Relaxed crystal structures

MgNi4Cd (F-43m), relaxed in PBEsol:
{"group": "F-43m", "cell": {"a": 6.754}, "sites": [["Cd", "4a", 0, 0, 0], ["Mg", "4c", 0.25, 0.25, 0.25], ["Ni", "16e", 0.6249, 0.6249, 0.6249]]}

CaMgNi4 (F-43m), relaxed in PBEsol:
{"group": "F-43m", "cell": {"a": 6.905}, "sites": [["Ca", "4a", 0, 0, 0], ["Mg", "4c", 0.25, 0.25, 0.25], ["Ni", "16e", 0.6243, 0.6243, 0.6243]]}

CaNi4Zn (F-43m), relaxed in PBEsol:
{"group": "F-43m", "cell": {"a": 6.803}, "sites": [["Ca", "4a", 0, 0, 0], ["Zn", "4c", 0.25, 0.25, 0.25], ["Ni", "16e", 0.624, 0.624, 0.624]]}

LiNi4In (F-43m), relaxed in PBEsol:
{"group": "F-43m", "cell": {"a": 6.692}, "sites": [["Li", "4a", 0, 0, 0], ["In", "4c", 0.25, 0.25, 0.25], ["Ni", "16e", 0.6252, 0.6252, 0.6252]]}

MgNi4Cu (F-43m), relaxed in PBEsol:
{"group": "F-43m", "cell": {"a": 6.581}, "sites": [["Cu", "4a", 0, 0, 0], ["Mg", "4c", 0.25, 0.25, 0.25], ["Ni", "16e", 0.6253, 0.6253, 0.6253]]}
